Relaxed structures from a DFT study of interstitial Co at the 30° Shockley partial in Si (Fd-3m)

They can include metastable forms and reference structures, such as a clean host or a free molecule. Learned potentials proposed many of the starting structures, and made any amorphous part.

The defect in the dipole's cell (CoSi576, charge -3), relaxed in r2SCAN:
577
Lattice="20.5541 -18.8822 0.9265 19.5229 18.8822 -0.7957 0 0 15.3992" pbc="T T T"
Si 11.986 9.035 -0.326
Si 27.564 9.821 -0.269
Si 16.49 5.888 -0.162
Si 25.375 6.669 -0.187
Si 25.357 9.018 -0.19
Si 14.229 9.805 -0.204
Si 14.258 12.168 -0.177
Si 16.543 3.532 -0.094
Si 23.164 5.882 -0.137
Si 18.715 6.668 -0.134
Si 18.698 9.024 -0.146
Si 20.922 9.806 -0.141
Si 20.934 12.163 -0.108
Si 23.155 12.947 -0.133
Si 16.498 12.953 -0.115
Si 23.193 15.304 -0.062
Si 16.574 15.313 -0.031
Si 18.811 16.105 -0.007
Si 12.382 -0.415 0.147
Si 14.553 0.388 0.071
Si 21.116 0.385 0.052
Si 25.758 -2.741 0.237
Si 12.428 -2.782 0.273
Si 28.089 -6.655 0.396
Si 10.289 -6.036 0.439
Si 10.288 -3.727 0.441
Si 30.334 -3.46 0.441
Si 30.328 -5.842 0.512
Si 8.048 -6.729 0.556
Si 5.878 -2.776 0.675
Si 32.602 -2.717 0.814
Si 5.954 -0.395 0.852
Si 3.79 0.407 0.944
Si 39.551 -0.408 1.072
Si 37.36 0.397 1.12
Si 4.066 2.762 1.166
Si 6.335 3.529 1.247
Si 32.82 -0.374 1.274
Si 6.38 5.894 1.321
Si 33.109 3.613 1.434
Si 33.129 5.949 1.48
Si 8.628 6.652 1.515
Si 30.9 2.871 1.638
Si 28.695 6.711 1.598
Si 28.686 9.051 1.627
Si 10.876 9.839 1.579
Si 9.19 -0.625 1.722
Si 10.949 2.693 1.676
Si 13.129 5.88 1.672
Si 26.496 5.897 1.728
Si 15.351 9.025 1.732
Si 24.247 9.798 1.744
Si 24.339 2.745 1.838
Si 13.171 3.518 1.756
Si 26.537 3.546 1.772
Si 19.832 5.88 1.799
Si 15.361 6.665 1.752
Si 22.05 6.664 1.788
Si 22.03 9.017 1.78
Si 17.582 9.808 1.777
Si 24.251 12.147 1.774
Si 17.602 12.168 1.811
Si 19.833 12.952 1.828
Si 28.826 -0.381 1.926
Si 24.465 0.392 1.927
Si 17.67 2.741 1.852
Si 19.887 3.526 1.855
Si 19.893 15.309 1.908
Si 22.117 16.105 1.89
Si 15.597 -0.404 2.042
Si 22.263 -0.401 1.971
Si 11.25 0.367 2.044
Si 17.8 0.39 2
Si 17.964 -16.116 2.097
Si 20.19 -15.321 2.082
Si 20.179 -3.538 2.115
Si 15.729 -2.757 2.134
Si 22.394 -2.754 2.115
Si 20.242 -12.964 2.155
Si 15.821 -12.159 2.206
Si 22.472 -12.18 2.172
Si 15.824 -9.811 2.234
Si 22.491 -9.82 2.201
Si 18.041 -9.029 2.198
Si 24.723 -9.039 2.247
Si 18.02 -6.677 2.187
Si 24.712 -6.677 2.222
Si 13.574 -5.91 2.249
Si 20.237 -5.892 2.175
Si 13.532 -3.557 2.199
Si 26.903 -3.522 2.203
Si 11.386 -9.067 2.348
Si 26.943 -5.885 2.295
Si 9.173 -2.886 2.333
Si 29.132 -2.706 2.288
Si 30.887 0.611 2.253
Si 29.199 -9.849 2.397
Si 11.377 -6.728 2.375
Si 31.449 -6.665 2.465
Si 6.941 -5.958 2.5
Si 6.964 -3.619 2.55
Si 33.696 -5.902 2.659
Si 33.74 -3.535 2.73
Si 7.258 0.362 2.702
Si 36.011 -2.774 2.819
Si 2.72 -0.408 2.864
Si 0.53 0.397 2.915
Si 36.286 -0.417 3.039
Si 34.118 0.381 3.128
Si 7.481 2.704 3.155
Si 34.195 2.763 3.307
Si 32.023 6.718 3.424
Si 9.751 3.434 3.535
Si 29.785 3.714 3.528
Si 9.752 5.825 3.473
Si 29.782 6.023 3.536
Si 11.988 9.027 3.53
Si 11.987 6.649 3.575
Si 14.225 9.816 3.644
Si 27.577 9.81 3.579
Si 14.311 2.733 3.722
Si 27.642 2.77 3.697
Si 16.485 5.88 3.691
Si 23.171 5.884 3.71
Si 18.711 6.665 3.717
Si 25.383 6.676 3.661
Si 18.698 9.022 3.704
Si 25.362 9.025 3.659
Si 20.923 9.806 3.709
Si 14.245 12.186 3.672
Si 20.941 12.164 3.741
Si 23.164 12.949 3.715
Si 16.489 12.955 3.738
Si 27.691 0.401 3.822
Si 21.015 2.741 3.788
Si 16.537 3.523 3.759
Si 23.222 3.53 3.76
Si 16.542 15.315 3.821
Si 23.218 15.307 3.785
Si 18.785 16.105 3.843
Si 18.948 -0.398 3.917
Si 25.516 -0.397 3.897
Si 21.151 0.389 3.892
Si 21.278 -16.117 4
Si 16.88 -15.316 4.046
Si 23.52 -15.323 4.026
Si 19.054 -2.752 4.028
Si 14.442 0.385 3.951
Si 16.917 -12.96 4.114
Si 23.579 -12.964 4.1
Si 19.138 -12.175 4.089
Si 19.149 -9.818 4.119
Si 21.373 -9.036 4.123
Si 21.354 -6.679 4.108
Si 16.907 -5.895 4.113
Si 23.579 -5.898 4.132
Si 16.849 -3.543 4.057
Si 23.524 -3.541 4.059
Si 12.422 -2.778 4.131
Si 25.744 -2.744 4.092
Si 12.231 -0.432 4.052
Si 25.822 -12.188 4.164
Si 12.507 -9.834 4.246
Si 25.847 -9.82 4.185
Si 14.714 -9.032 4.169
Si 14.697 -6.683 4.162
Si 28.09 -6.655 4.247
Si 28.085 -9.035 4.296
Si 10.246 -5.916 4.296
Si 30.329 -5.837 4.348
Si 10.23 -3.555 4.306
Si 30.337 -3.448 4.275
Si 8.045 -6.726 4.407
Si 5.921 -2.795 4.519
Si 6.134 -0.433 4.643
Si 32.624 -2.733 4.655
Si 30.927 0.609 4.71
Si 3.927 0.389 4.75
Si 32.981 -0.402 5.028
Si 39.493 -0.408 4.958
Si 37.301 0.394 5.021
Si 4.086 2.754 5.007
Si 6.349 3.518 5.081
Si 6.388 5.887 5.163
Si 33.128 3.611 5.253
Si 33.137 5.949 5.324
Si 30.925 2.865 5.36
Si 8.633 6.65 5.36
Si 10.872 9.846 5.426
Si 10.921 2.678 5.543
Si 13.12 5.868 5.528
Si 28.687 6.726 5.495
Si 28.683 9.061 5.5
Si 13.156 3.501 5.613
Si 26.53 3.547 5.623
Si 19.834 5.881 5.647
Si 26.49 5.9 5.583
Si 15.354 6.661 5.6
Si 22.052 6.664 5.635
Si 15.347 9.024 5.578
Si 22.03 9.016 5.629
Si 17.581 9.805 5.625
Si 24.246 9.798 5.594
Si 24.247 12.145 5.629
Si 28.972 -0.355 5.68
Si 17.675 2.742 5.699
Si 24.332 2.747 5.693
Si 19.89 3.527 5.703
Si 17.604 12.165 5.657
Si 19.835 12.951 5.674
Si 19.893 15.309 5.746
Si 22.122 16.105 5.727
Si 15.628 -0.405 5.849
Si 22.24 -0.402 5.845
Si 17.822 0.39 5.823
Si 24.435 0.394 5.818
Si 20.182 -15.321 5.939
Si 17.953 -16.118 5.956
Si 20.237 -12.963 6.008
Si 22.468 -12.176 6.025
Si 18.041 -9.029 6.05
Si 18.018 -6.677 6.04
Si 20.234 -5.894 6.027
Si 13.539 -3.56 6.049
Si 20.17 -3.54 5.964
Si 15.736 -2.758 5.977
Si 22.383 -2.755 5.963
Si 11.097 0.348 5.994
Si 15.825 -12.157 6.052
Si 15.825 -9.809 6.084
Si 22.49 -9.816 6.052
Si 24.724 -9.034 6.099
Si 24.716 -6.671 6.072
Si 13.58 -5.912 6.092
Si 26.949 -5.875 6.144
Si 26.909 -3.508 6.05
Si 29.145 -2.687 6.117
Si 29.199 -9.85 6.247
Si 11.386 -9.068 6.175
Si 11.381 -6.732 6.177
Si 31.437 -6.655 6.317
Si 9.147 -2.874 6.312
Si 6.935 -5.962 6.356
Si 6.947 -3.625 6.431
Si 33.684 -5.896 6.518
Si 33.718 -3.526 6.606
Si 35.986 -2.767 6.681
Si 2.776 -0.407 6.661
Si 0.582 0.396 6.727
Si 7.095 0.392 6.657
Si 36.156 -0.402 6.932
Si 9.147 -0.621 6.968
Si 33.95 0.417 7.041
Si 7.452 2.723 7.026
Si 34.155 2.78 7.165
Si 9.744 5.832 7.327
Si 32.026 6.714 7.271
Si 9.736 3.445 7.392
Si 29.835 3.559 7.355
Si 29.821 5.914 7.373
Si 11.981 6.655 7.425
Si 11.984 9.035 7.38
Si 27.564 9.822 7.433
Si 27.647 2.769 7.54
Si 16.49 5.887 7.539
Si 25.373 6.673 7.512
Si 25.356 9.02 7.509
Si 14.225 9.813 7.49
Si 14.249 12.179 7.518
Si 27.835 0.422 7.623
Si 14.325 2.733 7.568
Si 21.008 2.739 7.64
Si 16.544 3.531 7.606
Si 23.216 3.531 7.613
Si 23.163 5.883 7.562
Si 18.715 6.668 7.566
Si 18.698 9.024 7.554
Si 20.923 9.806 7.559
Si 20.934 12.163 7.592
Si 23.155 12.947 7.567
Si 16.492 12.954 7.581
Si 23.193 15.304 7.638
Si 25.62 -0.391 7.715
Si 16.553 15.313 7.663
Si 18.796 16.105 7.684
Si 21.288 -16.118 7.844
Si 12.382 -0.415 7.847
Si 18.909 -0.402 7.776
Si 14.553 0.387 7.772
Si 21.112 0.385 7.752
Si 16.858 -15.32 7.9
Si 23.53 -15.326 7.866
Si 23.584 -12.967 7.944
Si 19.131 -12.177 7.941
Si 16.845 -3.542 7.911
Si 23.516 -3.536 7.901
Si 19.052 -2.754 7.882
Si 25.733 -2.742 7.929
Si 16.908 -12.963 7.966
Si 25.826 -12.195 8.009
Si 19.148 -9.82 7.97
Si 25.847 -9.825 8.033
Si 14.709 -9.036 8.02
Si 21.372 -9.035 7.974
Si 14.687 -6.687 8.015
Si 21.358 -6.678 7.957
Si 16.898 -5.895 7.965
Si 23.582 -5.894 7.982
Si 12.429 -2.782 7.974
Si 12.494 -9.821 8.096
Si 28.084 -9.036 8.146
Si 28.084 -6.656 8.099
Si 10.289 -6.036 8.139
Si 10.289 -3.727 8.142
Si 30.305 -3.441 8.122
Si 30.318 -5.83 8.204
Si 8.048 -6.729 8.258
Si 5.878 -2.777 8.375
Si 32.573 -2.715 8.527
Si 5.954 -0.396 8.553
Si 3.789 0.406 8.645
Si 39.543 -0.408 8.772
Si 37.35 0.394 8.827
Si 4.066 2.762 8.867
Si 6.335 3.529 8.947
Si 32.821 -0.378 8.973
Si 6.38 5.895 9.022
Si 33.11 3.603 9.133
Si 33.132 5.942 9.178
Si 8.627 6.654 9.215
Si 30.893 2.887 9.317
Si 28.695 6.713 9.304
Si 28.686 9.051 9.33
Si 10.869 9.856 9.277
Si 9.19 -0.625 9.424
Si 10.949 2.693 9.376
Si 13.129 5.88 9.373
Si 26.495 5.899 9.424
Si 15.36 6.67 9.449
Si 15.348 9.032 9.428
Si 24.247 9.798 9.445
Si 24.339 2.746 9.536
Si 13.171 3.518 9.457
Si 26.537 3.549 9.472
Si 19.833 5.88 9.499
Si 22.051 6.664 9.489
Si 22.03 9.016 9.48
Si 17.581 9.811 9.476
Si 24.251 12.147 9.474
Si 17.599 12.171 9.509
Si 19.83 12.953 9.526
Si 28.821 -0.381 9.621
Si 24.465 0.393 9.626
Si 17.671 2.741 9.552
Si 19.888 3.525 9.556
Si 19.884 15.311 9.602
Si 22.111 16.105 9.586
Si 15.598 -0.404 9.743
Si 22.263 -0.401 9.666
Si 11.25 0.367 9.744
Si 17.802 0.389 9.701
Si 17.958 -16.119 9.798
Si 20.185 -15.323 9.782
Si 20.181 -3.538 9.815
Si 15.731 -2.757 9.835
Si 22.397 -2.754 9.817
Si 20.24 -12.966 9.855
Si 15.82 -12.16 9.906
Si 22.47 -12.182 9.872
Si 15.824 -9.812 9.934
Si 22.489 -9.822 9.902
Si 18.041 -9.029 9.898
Si 24.72 -9.041 9.947
Si 18.021 -6.677 9.886
Si 24.71 -6.679 9.923
Si 13.575 -5.91 9.949
Si 20.238 -5.893 9.876
Si 13.533 -3.557 9.9
Si 26.866 -3.525 9.885
Si 30.886 0.631 9.895
Si 11.386 -9.067 10.049
Si 26.938 -5.886 9.999
Si 9.173 -2.886 10.034
Si 29.075 -2.713 9.954
Si 29.198 -9.846 10.099
Si 11.378 -6.728 10.075
Si 31.435 -6.64 10.175
Si 6.941 -5.959 10.201
Si 6.964 -3.62 10.251
Si 33.689 -5.897 10.356
Si 33.723 -3.534 10.435
Si 7.258 0.363 10.403
Si 35.997 -2.773 10.518
Si 2.715 -0.408 10.563
Si 0.523 0.396 10.616
Si 36.261 -0.417 10.741
Si 34.082 0.358 10.861
Si 7.481 2.704 10.855
Si 34.182 2.745 11.013
Si 32.025 6.713 11.122
Si 9.751 3.436 11.234
Si 29.79 3.701 11.233
Si 9.752 5.827 11.172
Si 29.787 6.012 11.237
Si 11.985 9.036 11.225
Si 11.985 6.656 11.272
Si 14.223 9.82 11.342
Si 27.579 9.807 11.282
Si 14.312 2.733 11.421
Si 27.642 2.77 11.391
Si 16.485 5.883 11.389
Si 23.173 5.882 11.411
Si 18.711 6.666 11.416
Si 25.385 6.672 11.362
Si 18.697 9.023 11.402
Si 25.363 9.022 11.359
Si 20.922 9.807 11.408
Si 14.244 12.189 11.37
Si 20.939 12.165 11.439
Si 23.163 12.949 11.414
Si 16.488 12.958 11.438
Si 27.698 0.41 11.523
Si 21.018 2.741 11.488
Si 16.537 3.525 11.458
Si 23.226 3.528 11.462
Si 16.541 15.318 11.518
Si 23.214 15.307 11.482
Si 18.782 16.106 11.54
Si 18.953 -0.399 11.617
Si 25.523 -0.389 11.591
Si 21.156 0.388 11.592
Si 21.274 -16.118 11.699
Si 16.867 -15.322 11.745
Si 23.517 -15.324 11.725
Si 19.059 -2.752 11.73
Si 14.443 0.384 11.652
Si 16.914 -12.965 11.814
Si 23.578 -12.965 11.8
Si 19.134 -12.177 11.789
Si 19.148 -9.82 11.819
Si 21.372 -9.036 11.824
Si 21.356 -6.679 11.808
Si 16.908 -5.896 11.813
Si 23.581 -5.896 11.834
Si 16.853 -3.544 11.758
Si 23.531 -3.539 11.764
Si 12.422 -2.778 11.831
Si 25.749 -2.735 11.793
Si 12.232 -0.433 11.752
Si 25.82 -12.187 11.864
Si 12.509 -9.838 11.945
Si 25.847 -9.819 11.885
Si 14.715 -9.033 11.868
Si 14.698 -6.684 11.862
Si 28.099 -6.647 11.949
Si 30.287 -3.412 11.909
Si 28.083 -9.027 11.994
Si 10.246 -5.917 11.996
Si 10.23 -3.555 12.006
Si 8.046 -6.729 12.109
Si 30.325 -5.783 12.059
Si 5.918 -2.795 12.217
Si 6.133 -0.432 12.341
Si 30.913 0.606 12.307
Si 32.683 -2.775 12.39
Si 3.925 0.39 12.449
Si 39.483 -0.408 12.659
Si 37.287 0.392 12.722
Si 4.085 2.754 12.706
Si 32.979 -0.436 12.775
Si 6.349 3.519 12.78
Si 6.389 5.889 12.862
Co 30.905 -1.511 12.986
Si 33.116 3.604 12.956
Si 33.136 5.941 13.023
Si 30.924 2.819 13.062
Si 8.633 6.654 13.059
Si 10.872 9.859 13.122
Si 10.921 2.678 13.242
Si 13.119 5.87 13.225
Si 28.693 6.714 13.198
Si 28.686 9.052 13.202
Si 13.155 3.503 13.311
Si 26.536 3.542 13.324
Si 19.835 5.881 13.346
Si 26.494 5.894 13.284
Si 15.353 6.663 13.298
Si 22.052 6.663 13.335
Si 15.346 9.025 13.276
Si 22.029 9.015 13.328
Si 17.581 9.806 13.325
Si 24.246 9.796 13.294
Si 24.247 12.144 13.327
Si 28.94 -0.349 13.379
Si 17.676 2.743 13.398
Si 24.337 2.744 13.395
Si 19.891 3.527 13.402
Si 17.604 12.166 13.355
Si 19.835 12.952 13.373
Si 19.892 15.31 13.444
Si 22.121 16.106 13.426
Si 15.63 -0.405 13.548
Si 22.247 -0.402 13.546
Si 17.825 0.391 13.522
Si 24.444 0.391 13.519
Si 20.177 -15.322 13.638
Si 17.947 -16.12 13.654
Si 20.236 -12.964 13.707
Si 22.466 -12.177 13.724
Si 18.041 -9.028 13.749
Si 18.019 -6.676 13.74
Si 20.236 -5.893 13.727
Si 13.54 -3.561 13.748
Si 20.178 -3.539 13.667
Si 26.928 -3.498 13.749
Si 15.736 -2.758 13.677
Si 22.393 -2.755 13.669
Si 11.097 0.348 13.693
Si 15.823 -12.159 13.751
Si 15.825 -9.811 13.783
Si 22.491 -9.817 13.752
Si 24.723 -9.033 13.798
Si 24.72 -6.67 13.773
Si 13.58 -5.913 13.792
Si 26.951 -5.869 13.841
Si 29.201 -9.845 13.943
Si 11.387 -9.071 13.874
Si 11.381 -6.734 13.876
Si 29.149 -2.713 13.86
Si 31.444 -6.638 14.013
Si 9.146 -2.874 14.011
Si 6.934 -5.962 14.055
Si 6.945 -3.625 14.129
Si 33.699 -5.904 14.23
Si 33.775 -3.545 14.319
Si 36.014 -2.765 14.395
Si 2.776 -0.406 14.359
Si 0.582 0.396 14.423
Si 7.095 0.392 14.356
Si 36.143 -0.396 14.639
Si 9.147 -0.62 14.666
Si 33.941 0.445 14.745
Si 7.451 2.723 14.725
Si 34.159 2.799 14.87
Si 9.744 5.833 15.025
Si 32.025 6.711 14.968
Si 9.735 3.445 15.09
Si 29.84 3.527 15.06
Si 29.827 5.892 15.077
Si 11.981 6.655 15.122
Si 27.647 2.756 15.246
Si 27.838 0.409 15.32
Si 14.325 2.734 15.267
Si 21.009 2.739 15.34
Si 23.217 3.53 15.312
Si 25.626 -0.392 15.424
Si 21.288 -16.117 15.541
Si 18.912 -0.401 15.476
Si 16.862 -15.313 15.601
Si 23.529 -15.326 15.565
Si 23.584 -12.966 15.643
Si 19.134 -12.173 15.64
Si 16.844 -3.542 15.61
Si 23.533 -3.534 15.61
Si 19.052 -2.754 15.581
Si 16.912 -12.958 15.665
Si 25.827 -12.194 15.708
Si 19.151 -9.817 15.669
Si 25.849 -9.824 15.731
Si 14.708 -9.038 15.718
Si 21.374 -9.033 15.674
Si 14.687 -6.688 15.715
Si 21.36 -6.676 15.657
Si 16.898 -5.896 15.664
Si 23.585 -5.892 15.681
Si 12.493 -9.824 15.795
Si 28.086 -9.034 15.844
